Relaxed point defects in TiWC2 (P63/mmc)

Each is one defect in a periodic cell, named by the atoms that it adds and removes. Nearby atoms may have rearranged, and its site needn't be the most stable one. Unless it was free, the lattice is the bulk crystal's, which may come from another functional.

Cu in place of one Ti atom (C48CuTi23W24), relaxed in r2SCAN:
96
Lattice="0 0 10.2872 9.038 5.2181 0 -9.038 5.2181 0" pbc="T T T"
Cu 0 0 0
Ti -4.519 2.609 0
Ti -1.476 2.556 0
Ti 1.476 2.556 0
Ti 4.519 2.609 0
Ti -6.086 5.218 0
Ti -3.013 5.218 0
Ti 0 5.218 0
Ti 3.013 5.218 0
Ti 6.086 5.218 0
Ti -1.476 7.88 0
Ti 1.476 7.88 0
C -3.001 1.733 1.266
C 0 1.749 1.296
C 3.001 1.733 1.266
C -7.523 4.344 1.296
C -4.517 4.346 1.271
C 4.517 4.346 1.271
C 7.523 4.344 1.296
C -1.505 4.351 1.271
C 1.505 4.351 1.271
C -3.016 6.957 1.271
C 0 6.971 1.266
C 3.016 6.957 1.271
W -1.505 0.869 2.572
W 1.505 0.869 2.572
W -6.008 3.469 2.584
W -3.008 3.478 2.573
W 0 3.499 2.584
W 3.008 3.478 2.573
W 6.008 3.469 2.584
W -4.522 6.084 2.573
W -1.508 6.093 2.573
W 1.508 6.093 2.573
W 4.522 6.084 2.573
W 0 8.698 2.572
C -3.007 1.736 3.877
C 0 1.745 3.878
C 3.007 1.736 3.877
C -7.527 4.346 3.878
C -4.514 4.346 3.879
C 4.514 4.346 3.879
C 7.527 4.346 3.878
C -1.507 4.354 3.879
C 1.507 4.354 3.879
C -3.017 6.954 3.879
C 0 6.964 3.877
C 3.017 6.954 3.879
Ti 0 0 5.144
Ti -4.519 2.609 5.144
Ti -1.506 2.609 5.144
Ti 1.506 2.609 5.144
Ti 4.519 2.609 5.144
Ti -6.026 5.218 5.144
Ti -3.013 5.218 5.144
Ti 0 5.218 5.144
Ti 3.013 5.218 5.144
Ti 6.026 5.218 5.144
Ti -1.506 7.828 5.144
Ti 1.506 7.828 5.144
C -1.511 0.872 6.409
C 1.511 0.872 6.409
C -6.031 3.482 6.41
C -3.017 3.482 6.408
C 0 3.472 6.41
C 3.017 3.482 6.408
C 6.031 3.482 6.41
C -4.514 6.09 6.408
C -1.507 6.082 6.408
C 1.507 6.082 6.408
C 4.514 6.09 6.408
C 0 8.691 6.409
W -3.03 1.75 7.703
W 0 1.738 7.715
W 3.03 1.75 7.703
W -7.533 4.349 7.715
W -1.508 4.344 7.714
W 1.508 4.344 7.714
W 7.533 4.349 7.715
W -4.522 4.352 7.714
W 4.522 4.352 7.714
W 0 6.937 7.703
W -3.008 6.958 7.714
W 3.008 6.958 7.714
C -1.515 0.874 8.991
C 1.515 0.874 8.991
C -6.037 3.485 9.022
C -3.016 3.479 9.016
C 0 3.466 9.022
C 3.016 3.479 9.016
C 6.037 3.485 9.022
C -4.517 6.09 9.016
C -1.505 6.085 9.016
C 1.505 6.085 9.016
C 4.517 6.09 9.016
C 0 8.687 8.991

Cu in place of one W atom (C48CuTi24W23), relaxed in r2SCAN:
96
Lattice="0 0 10.2872 9.038 5.2181 0 -9.038 5.2181 0" pbc="T T T"
Ti 0.02 0.012 0.055
Ti 1.509 2.59 0.056
Ti -6.041 5.23 0.056
C -3.021 1.749 1.259
C -0.054 1.774 1.252
C 3.072 1.774 1.252
C 1.509 4.338 1.279
C -4.526 4.356 1.279
C -1.516 4.355 1.259
C 4.534 4.355 1.259
C 7.544 4.356 1.279
C 0.004 6.946 1.259
C 3.014 6.946 1.259
C -3 6.967 1.259
C 1.509 9.502 1.252
W -1.517 0.887 2.572
Cu 1.509 0.871 2.607
W -3.018 3.485 2.572
W -0.018 3.484 2.572
W 3.036 3.484 2.572
W 6.036 3.485 2.572
W -4.503 6.105 2.572
W -1.504 6.089 2.573
W 1.509 6.08 2.572
W 4.522 6.089 2.573
W 0.009 8.679 2.572
W 3.008 8.679 2.572
C -3.02 1.749 3.886
C -0.052 1.773 3.89
C 3.07 1.773 3.89
C 1.509 4.339 3.867
C -4.526 4.356 3.867
C -1.515 4.355 3.886
C 4.533 4.355 3.886
C 7.544 4.356 3.867
C 0.004 6.946 3.885
C 3.014 6.946 3.886
C -3 6.967 3.886
C 1.509 9.505 3.89
Ti 0.019 0.011 5.093
Ti 1.509 2.592 5.092
Ti -6.039 5.229 5.092
Ti -4.526 2.613 5.156
Ti -1.518 2.618 5.174
Ti 4.536 2.619 5.174
Ti -3.017 5.226 5.156
Ti 0 5.21 5.156
Ti 3.018 5.21 5.156
Ti 6.035 5.226 5.156
Ti -1.494 7.832 5.156
Ti 1.509 7.813 5.174
C -1.498 0.876 6.413
C 1.509 0.871 6.397
C -6.029 3.483 6.413
C -3.026 3.49 6.422
C 0.002 3.473 6.413
C 3.016 3.473 6.413
C 6.044 3.49 6.422
C -4.522 6.094 6.413
C -1.504 6.089 6.411
C 1.509 6.071 6.422
C 4.522 6.089 6.411
C 0.009 8.701 6.413
W -3.014 1.742 7.716
W 0.006 1.739 7.716
W 3.011 1.739 7.716
W 1.509 4.332 7.716
W -7.529 4.354 7.716
W -4.532 4.359 7.716
W -1.507 4.352 7.716
W 4.525 4.352 7.716
W 7.55 4.359 7.716
W -3.006 6.96 7.716
W 0.002 6.955 7.716
W 3.016 6.955 7.716
C -1.498 0.875 9.019
C 1.509 0.871 9.036
C -6.029 3.483 9.019
C -3.027 3.49 9.009
C 0.002 3.473 9.019
C 3.016 3.473 9.019
C 6.045 3.49 9.009
C -4.522 6.094 9.019
C -1.504 6.089 9.021
C 1.509 6.069 9.009
C 4.522 6.089 9.021
C 0.009 8.701 9.019
Ti -4.526 2.614 10.276
Ti -1.518 2.619 10.257
Ti 4.536 2.619 10.257
Ti -3.018 5.226 10.276
Ti 0 5.21 10.276
Ti 3.017 5.21 10.276
Ti 6.036 5.226 10.276
Ti -1.494 7.832 10.276
Ti 1.509 7.812 10.257

Cu in place of one C atom (C47CuTi24W24), relaxed in r2SCAN:
96
Lattice="0 0 10.2872 9.038 5.2181 0 -9.038 5.2181 0" pbc="T T T"
Ti -6.048 5.234 0.025
Ti -3.026 5.24 0.009
Ti 0.003 5.19 0.025
Ti 3.031 5.24 0.009
Ti 6.054 5.235 0.026
Ti -4.491 7.832 0.009
Ti -1.513 7.805 0.009
Ti 1.518 7.805 0.009
Ti 4.496 7.833 0.009
Cu 0.002 1.741 1.211
C -4.515 4.349 1.279
C 4.52 4.349 1.279
C -1.508 4.361 1.269
C 1.513 4.361 1.269
C -6.011 6.957 1.269
C -3.01 6.959 1.271
C 0.003 6.961 1.279
C 3.015 6.959 1.271
C 6.017 6.957 1.27
C -1.511 9.56 1.27
C 1.517 9.559 1.269
W -3.001 3.475 2.574
W 3.008 3.476 2.574
W 0.001 3.621 2.641
W -7.408 6.018 2.641
W 7.413 6.019 2.642
W -4.497 6.093 2.582
W -1.517 6.105 2.582
W 1.522 6.104 2.582
W 4.502 6.093 2.582
W -3.017 8.679 2.582
W 0.003 8.708 2.574
W 3.022 8.679 2.582
C 0.003 1.741 3.779
C -4.507 4.344 3.878
C 4.512 4.344 3.878
C -1.522 4.377 3.907
C 1.527 4.376 3.906
C -5.991 6.962 3.906
C -3.01 6.959 3.895
C 0.003 6.97 3.878
C 3.015 6.959 3.894
C 5.996 6.96 3.908
C -1.518 9.539 3.908
C 1.523 9.538 3.907
Ti 0.003 0.01 5.117
Ti -1.496 2.606 5.117
Ti 1.501 2.606 5.115
Ti -4.511 2.605 5.154
Ti -6.017 5.216 5.151
Ti -3.002 5.217 5.154
Ti 0.003 5.226 5.151
Ti 3.007 5.217 5.154
Ti 6.022 5.216 5.153
Ti -4.522 7.823 5.154
Ti -1.506 7.836 5.154
Ti 1.511 7.837 5.154
C -1.501 0.873 6.407
C 1.506 0.873 6.407
C -6.02 3.478 6.418
C -3.005 3.477 6.41
C 0.003 3.477 6.407
C 3.01 3.477 6.41
C 6.025 3.478 6.419
C -4.513 6.088 6.418
C -1.504 6.093 6.418
C 1.509 6.093 6.418
C 4.518 6.088 6.419
C 0.003 8.705 6.41
W -3.014 1.741 7.711
W 0.003 1.741 7.718
W -7.527 4.346 7.711
W -4.527 4.356 7.719
W -1.506 4.353 7.711
W 1.511 4.353 7.711
W 4.533 4.356 7.719
W 0.003 6.946 7.719
W -6.019 6.959 7.711
W -3.01 6.959 7.719
W 3.015 6.959 7.719
W -1.506 9.564 7.711
C -6.022 3.481 9.024
C -3.044 3.5 8.999
C 0.003 3.488 9.012
C 3.049 3.5 8.999
C 6.028 3.481 9.024
C -7.523 6.086 9.012
C -4.517 6.089 9.024
C -1.503 6.089 9.024
C 1.508 6.089 9.023
C 4.522 6.089 9.024
C 7.528 6.086 9.012
C 0.003 8.659 8.999
Ti -1.629 2.684 10.153
Ti 1.635 2.683 10.154
Ti 0.003 10.292 10.153
